Relaxed structures: Pm-3m Ti3AlC(100) on Pmn21 WTe2(001)

6 cells of Ti3AlC(100) on 5 of WTe2(001), with [01-2] along [2-10]; the film is strained by +4.7% and +0.9% in the plane and −1.4% along its normal. The learned potential PET-MAD placed the film on the substrate, for up to three pairs of terminations. DFT then relaxed up to 6 Å on each side of the interface, with the rest of the substrate held and the rest of the film rigid, and the same atoms of each slab alone.

The interface (18 Al, 18 C, 40 Te, 54 Ti and 20 W atoms), relaxed in r2SCAN+rVV10:
150
Lattice="-6.9933 6.2794 0 -10.4899 -6.2794 0 0 0 38.4" pbc="T T F"
Te -12.23 -4.402 7.33
Te -8.733 -4.402 7.33
Te -12.23 1.878 7.33
Te -8.733 1.878 7.33
Te -5.237 1.878 7.33
Te -13.983 -1.291 7.937
Te -10.486 -1.291 7.937
Te -6.99 -1.291 7.937
Te -3.493 -1.291 7.937
Te -6.99 4.989 7.937
W -10.483 -3.774 9.305
W -6.987 -3.774 9.305
W -10.483 2.506 9.305
W -6.987 2.506 9.305
W -3.49 2.506 9.305
W -15.736 0.273 9.517
W -12.24 0.273 9.517
W -8.743 0.273 9.517
W -5.247 0.273 9.517
W -1.75 0.273 9.517
Te -12.242 -2.216 10.872
Te -8.746 -2.216 10.872
Te -5.249 -2.216 10.872
Te -8.746 4.063 10.872
Te -5.249 4.063 10.872
Te -10.49 -5.384 11.494
Te -13.986 0.895 11.494
Te -10.49 0.895 11.494
Te -6.993 0.895 11.494
Te -3.497 0.895 11.494
Te -13.991 -1.798 14.531
Te -10.523 -1.768 14.524
Te -6.975 -1.698 14.514
Te -6.972 4.502 14.5
Te -3.506 -1.801 14.565
Te -8.708 -4.851 15.056
Te -12.273 1.409 15.088
Te -5.253 1.468 15.079
Te -8.711 1.336 15.216
Te -1.779 1.348 15.171
W -12.25 -2.399 16.514
W -8.711 -2.369 16.457
W -5.311 -2.401 16.523
W -8.675 3.88 16.483
W -5.25 3.937 16.533
W -6.859 6.151 16.625
W -13.995 -0.156 16.674
W -10.629 -0.145 16.666
W -6.794 -0.106 16.705
W -3.691 -0.114 16.672
Te -7.038 -3.959 18.049
Te -10.493 -3.929 18.042
Te -10.529 2.302 18.081
Te -6.965 2.412 18.149
Te -3.528 2.32 18.157
Te -1.753 -0.688 18.475
Te -8.745 -0.754 18.552
Te -12.3 -0.795 18.718
Te -5.175 -0.917 18.799
Te -15.758 -0.616 18.764
Ti -12.227 -3.329 20.724
Ti -8.216 -4.545 20.816
Ti -10.992 0.9 20.793
Ti -5.829 3.777 20.819
Ti -3.069 -1.367 20.89
Ti -6.995 -0.231 20.855
Al -5.595 -2.904 21.103
Al -9.635 -1.854 21.099
Al -0.329 0.208 21.115
Al -4.388 1.264 21.097
Al -8.468 2.34 21.076
Al -13.769 -0.834 21.168
C -12.252 -3.426 22.815
C -11.09 0.778 22.849
C -8.179 -4.475 22.858
Ti -10.217 -3.957 22.864
Ti -7.613 -2.371 22.921
Ti -11.648 -1.33 22.922
C -2.941 -1.327 22.901
C -7.016 -0.276 22.888
Ti -9.055 0.264 22.901
Ti -2.36 0.764 22.911
Ti -13.136 1.269 22.883
Ti -6.422 1.801 22.935
Ti -10.534 2.872 22.93
Ti -3.807 3.374 22.899
C -5.85 3.896 22.87
Ti -7.899 4.393 22.897
Ti -4.985 -0.813 22.977
Ti -15.785 -0.287 22.954
Ti -8.176 -4.459 24.928
Ti -12.257 -3.435 24.913
Al -9.643 -1.857 24.943
Ti -2.903 -1.327 24.948
Al -13.715 -0.811 24.941
Ti -7.046 -0.292 24.944
Al -0.316 0.244 24.95
Ti -11.105 0.754 24.925
Ti -5.871 3.896 24.935
Al -5.567 -2.909 24.954
Al -4.386 1.295 24.954
Al -8.477 2.332 24.953
C -8.184 -4.469 26.992
Ti -10.226 -3.95 26.977
C -12.264 -3.422 26.992
Ti -7.598 -2.378 26.979
Ti -11.678 -1.331 26.979
C -2.939 -1.329 26.992
Ti -4.981 -0.81 26.977
Ti -15.757 -0.285 26.979
C -7.019 -0.283 26.992
Ti -9.06 0.236 26.977
C -11.098 0.764 26.992
Ti -2.354 0.762 26.979
Ti -13.139 1.283 26.977
Ti -6.433 1.809 26.979
Ti -10.512 2.855 26.979
Ti -3.815 3.376 26.977
C -5.853 3.904 26.992
Ti -7.894 4.423 26.977
Ti -8.184 -4.472 29.017
Ti -12.263 -3.425 29.017
Al -5.561 -2.899 29.04
Al -9.64 -1.852 29.04
Ti -2.939 -1.332 29.017
Al -13.719 -0.805 29.04
Ti -7.018 -0.285 29.017
Al -0.316 0.241 29.04
Ti -11.098 0.761 29.017
Al -4.395 1.288 29.04
Al -8.474 2.334 29.04
Ti -5.853 3.901 29.017
Ti -10.223 -3.948 30.89
Ti -7.601 -2.381 30.896
Ti -11.681 -1.334 30.896
Ti -4.978 -0.808 30.89
Ti -15.76 -0.288 30.896
Ti -9.057 0.238 30.89
Ti -2.356 0.759 30.896
Ti -13.136 1.285 30.89
Ti -6.436 1.805 30.896
Ti -10.515 2.852 30.896
Ti -3.812 3.378 30.89
Ti -7.892 4.425 30.89
C -8.184 -4.474 31.172
C -12.263 -3.427 31.172
C -2.939 -1.334 31.172
C -7.018 -0.287 31.172
C -11.098 0.759 31.172
C -5.853 3.899 31.172

The strained slab of Pm-3m Ti3AlC(100) alone (18 Al, 18 C and 54 Ti atoms), relaxed in r2SCAN+rVV10:
90
Lattice="-6.9933 6.2794 0 -10.4899 -6.2794 0 0 0 24" pbc="T T F"
Ti -8.18 -4.467 6.823
Ti -12.257 -3.421 6.822
Ti -2.934 -1.329 6.822
Ti -7.016 -0.283 6.822
Ti -11.093 0.764 6.823
Ti -5.849 3.904 6.822
Al -5.557 -2.898 6.967
Al -9.636 -1.851 6.967
Al -13.715 -0.804 6.967
Al -0.311 0.242 6.967
Al -4.391 1.288 6.966
Al -8.471 2.335 6.967
C -8.179 -4.468 8.83
C -12.259 -3.421 8.83
C -2.934 -1.328 8.83
C -7.014 -0.281 8.83
C -11.093 0.765 8.83
C -5.848 3.905 8.83
Ti -10.219 -3.945 8.852
Ti -7.596 -2.374 8.869
Ti -11.676 -1.328 8.869
Ti -4.974 -0.805 8.85
Ti -15.755 -0.281 8.869
Ti -9.053 0.242 8.852
Ti -2.351 0.765 8.868
Ti -13.133 1.288 8.851
Ti -6.431 1.812 8.868
Ti -10.51 2.858 8.869
Ti -3.808 3.382 8.85
Ti -7.888 4.428 8.852
Ti -8.178 -4.468 10.882
Ti -12.259 -3.422 10.882
Al -5.557 -2.898 10.901
Al -9.636 -1.851 10.901
Ti -2.935 -1.328 10.882
Al -13.715 -0.805 10.901
Ti -7.012 -0.281 10.882
Al -0.312 0.242 10.901
Ti -11.093 0.765 10.882
Al -4.391 1.289 10.901
Al -8.47 2.335 10.901
Ti -5.847 3.905 10.882
C -8.18 -4.465 12.946
Ti -10.221 -3.946 12.931
C -12.259 -3.418 12.946
Ti -7.594 -2.374 12.933
Ti -11.673 -1.327 12.933
C -2.935 -1.325 12.946
Ti -4.976 -0.806 12.931
Ti -15.753 -0.281 12.933
C -7.014 -0.279 12.946
Ti -9.055 0.24 12.931
C -11.094 0.768 12.946
Ti -2.349 0.766 12.933
Ti -13.135 1.287 12.931
Ti -6.428 1.812 12.933
Ti -10.508 2.859 12.933
Ti -3.811 3.38 12.931
C -5.849 3.908 12.946
Ti -7.89 4.426 12.931
Ti -8.179 -4.468 14.971
Ti -12.259 -3.421 14.971
Al -5.556 -2.895 14.994
Al -9.636 -1.848 14.994
Ti -2.934 -1.328 14.971
Al -13.715 -0.802 14.994
Ti -7.014 -0.282 14.971
Al -0.311 0.245 14.994
Ti -11.093 0.765 14.971
Al -4.391 1.291 14.994
Al -8.47 2.338 14.994
Ti -5.848 3.905 14.971
Ti -10.218 -3.944 16.844
Ti -7.597 -2.377 16.85
Ti -11.676 -1.331 16.85
Ti -4.973 -0.804 16.844
Ti -15.755 -0.284 16.85
Ti -9.053 0.242 16.844
Ti -2.352 0.763 16.85
Ti -13.132 1.289 16.844
Ti -6.431 1.809 16.85
Ti -10.511 2.856 16.85
Ti -3.808 3.382 16.844
Ti -7.887 4.429 16.844
C -8.179 -4.47 17.126
C -12.259 -3.423 17.126
C -2.934 -1.33 17.126
C -7.014 -0.283 17.126
C -11.093 0.763 17.126
C -5.848 3.903 17.126

The interface (18 Al, 18 C, 40 Te, 54 Ti and 20 W atoms), relaxed in r2SCAN+rVV10:
150
Lattice="-6.9933 6.2794 0 -10.4899 -6.2794 0 0 0 38.4" pbc="T T F"
Te -12.23 -4.402 7.239
Te -8.733 -4.402 7.239
Te -12.23 1.878 7.239
Te -8.733 1.878 7.239
Te -5.237 1.878 7.239
Te -13.983 -1.291 7.847
Te -10.486 -1.291 7.847
Te -6.99 -1.291 7.847
Te -3.493 -1.291 7.847
Te -6.99 4.989 7.847
W -10.483 -3.774 9.214
W -6.987 -3.774 9.214
W -10.483 2.506 9.214
W -6.987 2.506 9.214
W -3.49 2.506 9.214
W -15.736 0.273 9.426
W -12.24 0.273 9.426
W -8.743 0.273 9.426
W -5.247 0.273 9.426
W -1.75 0.273 9.426
Te -12.242 -2.216 10.781
Te -8.746 -2.216 10.781
Te -5.249 -2.216 10.781
Te -8.746 4.063 10.781
Te -5.249 4.063 10.781
Te -10.49 -5.384 11.403
Te -13.986 0.895 11.403
Te -10.49 0.895 11.403
Te -6.993 0.895 11.403
Te -3.497 0.895 11.403
Te -13.984 -2.752 14.481
Te -10.545 -2.74 14.494
Te -7.029 -2.702 14.483
Te -10.564 3.583 14.48
Te -6.957 3.64 14.45
Te -15.727 0.481 15.038
Te -8.737 0.493 15.04
Te -5.305 0.494 15.034
Te -12.259 0.493 15.06
Te -1.777 0.391 15.182
W -8.727 2.995 16.373
W -12.299 -3.347 16.496
W -8.78 -3.333 16.452
W -12.33 2.947 16.492
W -5.252 2.953 16.463
W -13.968 -1.077 16.614
W -10.469 -1.052 16.595
W -7.007 -1.07 16.637
W -3.733 -1.066 16.634
W -6.802 5.207 16.649
Te -10.432 1.425 17.973
Te -7.017 1.456 18.018
Te -10.508 -4.863 18.069
Te -3.558 1.349 18.073
Te -14.021 1.385 18.057
Te -8.778 4.64 18.416
Te -8.765 -1.718 18.562
Te -12.174 -1.617 18.56
Te -5.122 4.6 18.639
Te -5.347 -1.704 18.667
Ti -11.154 -3.815 20.803
Ti -9.976 0.698 20.861
Ti -7.261 2.038 20.912
C -13.186 -3.193 21.037
C -3.803 -0.966 21.034
Ti -16.698 0.009 21.033
C -7.959 0.064 21.037
C -12.053 1.025 20.989
Ti -3.357 1.084 21.001
Ti -14.059 1.563 21.002
C -9.075 -4.153 21.055
C -6.81 4.117 21.061
Ti -8.821 4.689 21.125
Ti -8.603 -2.085 21.232
Ti -12.524 -1.044 21.228
Ti -11.431 3.133 21.194
Ti -4.698 3.741 21.229
Ti -5.897 -0.561 21.252
Ti -9.239 -4.231 23.128
Ti -13.065 -3.19 23.128
Al -6.495 -2.639 23.117
Ti -3.823 -1.046 23.138
Al -14.64 -0.482 23.102
Ti -8.009 0.072 23.127
Al -1.242 0.53 23.076
Ti -11.902 1.065 23.121
Al -5.328 1.579 23.109
Al -9.384 2.604 23.086
Ti -6.803 4.206 23.14
Al -10.559 -1.568 23.151
Ti -5.903 -0.512 25.149
Ti -4.727 3.663 25.141
C -9.103 -4.186 25.174
C -13.184 -3.129 25.172
Ti -8.55 -2.092 25.166
Ti -12.564 -1.048 25.171
C -3.866 -1.048 25.183
Ti -16.686 0.004 25.22
C -7.94 -0.006 25.172
Ti -3.263 1.045 25.206
C -12.022 1.051 25.172
Ti -14.063 1.562 25.173
Ti -7.367 2.103 25.216
Ti -11.436 3.138 25.189
C -6.767 4.191 25.182
Ti -8.812 4.715 25.205
Ti -11.153 -3.691 25.274
Ti -9.967 0.552 25.262
Ti -9.105 -4.189 27.237
Ti -13.184 -3.142 27.237
Al -6.484 -2.614 27.238
Al -10.564 -1.567 27.238
Ti -3.86 -1.049 27.237
Al -14.643 -0.521 27.238
Ti -7.939 -0.002 27.237
Al -1.24 0.526 27.238
Ti -12.019 1.044 27.237
Al -5.319 1.573 27.238
Al -9.398 2.619 27.238
Ti -6.774 4.184 27.237
C -9.11 -4.187 29.293
Ti -11.151 -3.667 29.274
C -13.189 -3.14 29.293
Ti -8.522 -2.095 29.256
Ti -12.601 -1.048 29.256
C -3.865 -1.047 29.293
Ti -5.906 -0.527 29.274
Ti -16.681 -0.002 29.256
C -7.944 -0.001 29.293
Ti -9.985 0.52 29.274
C -12.024 1.046 29.293
Ti -3.277 1.045 29.256
Ti -14.065 1.566 29.274
Ti -7.356 2.091 29.256
Ti -11.436 3.138 29.256
Ti -4.74 3.659 29.274
C -6.779 4.186 29.293
Ti -8.819 4.706 29.274
Al -6.484 -2.618 31.145
Al -10.564 -1.571 31.145
Al -14.643 -0.524 31.145
Al -1.239 0.522 31.145
Al -5.319 1.569 31.145
Al -9.398 2.615 31.145
Ti -9.108 -4.192 31.265
Ti -13.187 -3.145 31.265
Ti -3.863 -1.052 31.265
Ti -7.942 -0.006 31.265
Ti -12.022 1.041 31.265
Ti -6.777 4.181 31.265

The strained slab of Pm-3m Ti3AlC(100) alone (18 Al, 18 C and 54 Ti atoms), relaxed in r2SCAN+rVV10:
90
Lattice="-6.9933 6.2794 0 -10.4899 -6.2794 0 0 0 24" pbc="T T F"
C -9.165 -4.261 6.792
C -13.245 -3.214 6.792
C -3.921 -1.121 6.792
C -8 -0.075 6.793
C -12.079 0.972 6.793
C -6.834 4.111 6.793
Ti -11.205 -3.738 7.094
Ti -8.583 -2.168 7.086
Ti -12.662 -1.122 7.085
Ti -5.96 -0.598 7.094
Ti -16.741 -0.075 7.085
Ti -10.04 0.448 7.093
Ti -3.338 0.972 7.085
Ti -14.119 1.495 7.093
Ti -7.417 2.018 7.085
Ti -11.496 3.065 7.085
Ti -4.795 3.588 7.093
Ti -8.874 4.635 7.093
Ti -9.164 -4.262 8.985
Ti -13.245 -3.215 8.985
Al -6.543 -2.691 8.982
Al -10.622 -1.644 8.982
Ti -3.92 -1.121 8.985
Al -14.702 -0.598 8.982
Ti -8 -0.075 8.985
Al -1.298 0.449 8.982
Ti -12.079 0.972 8.985
Al -5.378 1.495 8.982
Al -9.457 2.542 8.982
Ti -6.834 4.112 8.985
C -9.166 -4.26 11.038
Ti -11.205 -3.738 11.05
C -13.245 -3.214 11.038
C -3.921 -1.121 11.038
Ti -5.96 -0.598 11.05
C -8 -0.074 11.038
C -12.079 0.973 11.038
C -6.834 4.112 11.038
Ti -8.582 -2.168 11.059
Ti -12.662 -1.121 11.059
Ti -16.741 -0.074 11.059
Ti -10.04 0.448 11.05
Ti -3.337 0.972 11.059
Ti -14.119 1.495 11.05
Ti -7.417 2.019 11.059
Ti -11.496 3.065 11.059
Ti -4.795 3.588 11.05
Ti -8.874 4.635 11.05
Ti -9.164 -4.263 13.097
Ti -13.243 -3.216 13.097
Al -6.544 -2.688 13.098
Al -10.623 -1.641 13.098
Ti -3.919 -1.123 13.097
Al -14.702 -0.595 13.098
Ti -7.998 -0.077 13.097
Al -1.299 0.452 13.098
Ti -12.078 0.97 13.097
Al -5.378 1.498 13.098
Al -9.458 2.545 13.098
Ti -6.833 4.11 13.097
Ti -11.21 -3.741 15.134
Ti -8.581 -2.169 15.116
Ti -12.66 -1.123 15.116
Ti -5.965 -0.601 15.134
Ti -16.74 -0.076 15.116
Ti -10.044 0.446 15.134
Ti -3.336 0.971 15.116
Ti -14.124 1.492 15.134
Ti -7.415 2.017 15.116
Ti -11.495 3.064 15.116
Ti -4.799 3.585 15.134
Ti -8.879 4.632 15.134
C -9.169 -4.261 15.153
C -13.248 -3.215 15.153
C -3.924 -1.121 15.153
C -8.003 -0.075 15.153
C -12.083 0.972 15.153
C -6.838 4.111 15.153
Al -6.543 -2.692 17.005
Al -10.623 -1.645 17.005
Al -14.702 -0.599 17.005
Al -1.298 0.448 17.005
Al -5.378 1.494 17.005
Al -9.457 2.541 17.005
Ti -9.167 -4.266 17.125
Ti -13.246 -3.22 17.125
Ti -3.922 -1.126 17.125
Ti -8.002 -0.08 17.125
Ti -12.081 0.967 17.125
Ti -6.836 4.106 17.125
